Relaxed structures from a DFT study of the aqueous equilibrium [Zn(C2O4)(H2O)4] + C2O4²⁻ ⇌ [Zn(C2O4)2(H2O)]²⁻ + 3 H2O; ligand, in any protonation state: oxalate

They can include metastable forms and fragments. Learned potentials proposed many of the starting structures.

A dissolved species (4 C, 4 H, 10 O and 1 Zn atoms, charge -2, singlet), relaxed in B3LYP-D4 in a continuum of water:
19
pbc="F F F"
Zn -0.111 0.16 0.086
O 1.576 -0.507 1.137
C 2.687 -0.181 0.607
O 3.813 -0.464 1.047
C 2.584 0.657 -0.724
O 1.401 0.917 -1.121
O 3.63 1.005 -1.293
O -1.578 -0.696 1.272
C -2.031 -1.809 0.847
O -2.911 -2.488 1.398
C -1.396 -2.335 -0.495
O -0.501 -1.588 -1.008
O -1.794 -3.415 -0.96
O -1.599 1.235 -1.134
O -0.173 1.936 1.371
H -2.001 0.629 -1.778
H -1.196 1.936 -1.672
H 0.569 2.536 1.19
H -0.969 2.474 1.23

A dissolved species (4 C, 2 H, 9 O and 1 Zn atoms, charge -2, singlet), relaxed in B3LYP-D4 in a continuum of water:
16
pbc="F F F"
Zn 0.051 0.086 0.09
O 0.55 -1.797 -0.486
C 0.062 -2.722 0.251
O 0.254 -3.935 0.101
C -0.852 -2.231 1.435
O -0.994 -0.966 1.528
O -1.365 -3.073 2.184
O -1.466 1.323 -0.452
C -1.182 2.12 -1.412
O -1.946 2.966 -1.892
C 0.271 1.975 -2.002
O 0.999 1.084 -1.449
O 0.613 2.711 -2.937
O 1.32 0.921 1.534
H 1.488 0.349 2.301
H 2.195 1.188 1.206

A dissolved species (4 C, 8 O and 1 Zn atoms, charge -2, singlet), relaxed in B3LYP-D4 in a continuum of water:
13
pbc="F F F"
Zn -0.001 0.008 -0.001
O 1.379 -0.442 -1.36
C 2.553 -0.06 -1.003
O 3.583 -0.212 -1.663
C 2.635 0.656 0.399
O 1.518 0.786 1.02
O 3.73 1.042 0.813
O -1.659 1.021 -0.423
C -2.717 0.396 -0.047
O -3.872 0.8 -0.191
C -2.471 -0.996 0.652
O -3.438 -1.652 1.042
O -1.24 -1.348 0.761

A dissolved species (4 C, 6 H, 11 O and 1 Zn atoms, charge -2, singlet), relaxed in B3LYP-D4 in a continuum of water:
22
pbc="F F F"
Zn 0.108 -0.412 -0.25
O -0.151 2.827 2.76
C 0.577 2.365 1.855
O 0.762 2.882 0.712
C 1.355 1.062 2.176
O 1.13 0.026 1.465
O 2.164 1.098 3.123
O -1.668 0.64 0.016
C -2.539 0.439 -0.891
O -3.66 0.969 -0.949
C -2.125 -0.579 -2.021
O -0.962 -1.087 -1.906
O -2.933 -0.822 -2.931
O 1.779 -1.646 -0.904
O -0.679 -2.148 0.881
O 1.019 1.235 -1.304
H -0.835 -2.923 0.318
H 1.036 1.931 -0.58
H 1.496 -2.383 -1.469
H -0.073 -2.456 1.574
H 1.947 1.044 -1.509
H 2.252 -2.062 -0.165

A dissolved species with 12 outer waters (4 C, 28 H, 22 O and 1 Zn atoms, charge -2, singlet), relaxed in B3LYP-D4 in a continuum of water:
55
pbc="F F F"
Zn -0.656 0.235 -0.618
O 0.871 -0.47 0.687
C 2.043 -0.406 0.212
O 3.092 -0.696 0.82
C 2.144 0.092 -1.272
O 1.03 0.297 -1.853
O 3.268 0.255 -1.771
O -2.122 -0.1 0.833
C -2.613 -1.272 0.85
O -3.284 -1.76 1.776
C -2.306 -2.13 -0.422
O -1.314 -1.737 -1.113
O -3.043 -3.098 -0.681
O -2.009 0.977 -2.078
O -0.335 2.247 0.064
H -2.038 0.375 -2.858
H -1.736 1.873 -2.381
H -0.577 2.876 -0.652
H -0.899 2.446 0.843
O -4.08 -2.926 -3.298
H -4.953 -2.526 -3.17
H -3.732 -3.06 -2.387
O -1.893 -1.204 -3.782
H -1.504 -1.544 -2.948
H -2.745 -1.693 -3.812
O 3.124 1.418 4.662
H 3.049 0.515 4.264
H 4.069 1.528 4.842
O 2.865 -1.083 3.555
H 2.997 -0.963 2.585
H 1.912 -1.321 3.61
O -1.938 2.071 2.391
H -2.755 2.59 2.433
H -2.172 1.252 1.889
O -0.866 3.454 -2.379
H -0.132 3.163 -2.983
H -1.217 4.28 -2.741
O -1.432 -3.919 2.59
H -2.237 -3.439 2.323
H -0.789 -3.19 2.748
O -2.152 -0.474 4.055
H -2.677 -0.884 3.332
H -2.093 0.464 3.799
O 0.975 2.177 -3.867
H 1.929 2.41 -3.891
H 0.958 1.428 -3.226
O 5.776 -0.477 0.235
H 5.904 -0.202 -0.684
H 4.797 -0.527 0.341
O 0.18 -1.679 3.083
H 0.378 -1.244 2.221
H -0.572 -1.173 3.469
O 3.762 2.26 -3.607
H 4.133 2.985 -3.081
H 3.617 1.528 -2.961

A dissolved species with 12 outer waters (4 C, 26 H, 21 O and 1 Zn atoms, charge -2, singlet), relaxed in B3LYP-D4 in a continuum of water:
52
pbc="F F F"
Zn -0.087 0.25 -0.485
O -0.22 -1.662 -1.178
C -0.93 -2.449 -0.468
O -1.132 -3.651 -0.69
C -1.588 -1.791 0.795
O -1.428 -0.535 0.899
O -2.201 -2.519 1.596
O -1.142 1.98 -0.763
C -0.692 2.742 -1.682
O -1.142 3.852 -1.996
C 0.55 2.173 -2.453
O 0.854 0.973 -2.192
O 1.164 2.913 -3.248
O 1.493 0.62 0.715
H 1.57 0.105 1.559
H 2.38 0.634 0.261
O -3.279 2.712 0.891
H -2.526 2.371 0.363
H -3.473 3.559 0.439
O -3.312 5.023 -0.761
H -4.024 5.039 -1.418
H -2.55 4.598 -1.225
O 1.426 -0.65 3.113
H 0.572 -0.195 3.351
H 2.091 -0.284 3.716
O -2.058 -2.003 4.377
H -2.256 -2.163 3.428
H -1.168 -2.41 4.486
O 0.024 -5.073 -2.747
H -0.419 -4.566 -2.023
H -0.698 -5.383 -3.314
O -1.03 0.436 3.478
H -1.263 0.232 2.546
H -1.448 -0.311 3.965
O 3.81 2.089 -2.966
H 2.897 2.41 -3.155
H 4.357 2.889 -2.943
O 1.113 5.638 -3.652
H 1.038 4.674 -3.461
H 0.313 6.022 -3.264
O 1.162 -2.572 -3.443
H 0.71 -2.165 -2.673
H 0.861 -3.503 -3.386
O -0.706 -4.759 2.395
H -0.2 -5.093 1.639
H -1.294 -4.071 2.013
O 3.838 0.699 -0.582
H 3.821 1.227 -1.42
H 4.548 1.092 -0.052
O 0.534 -3.103 4.262
H 0.225 -3.712 3.553
H 0.917 -2.328 3.798
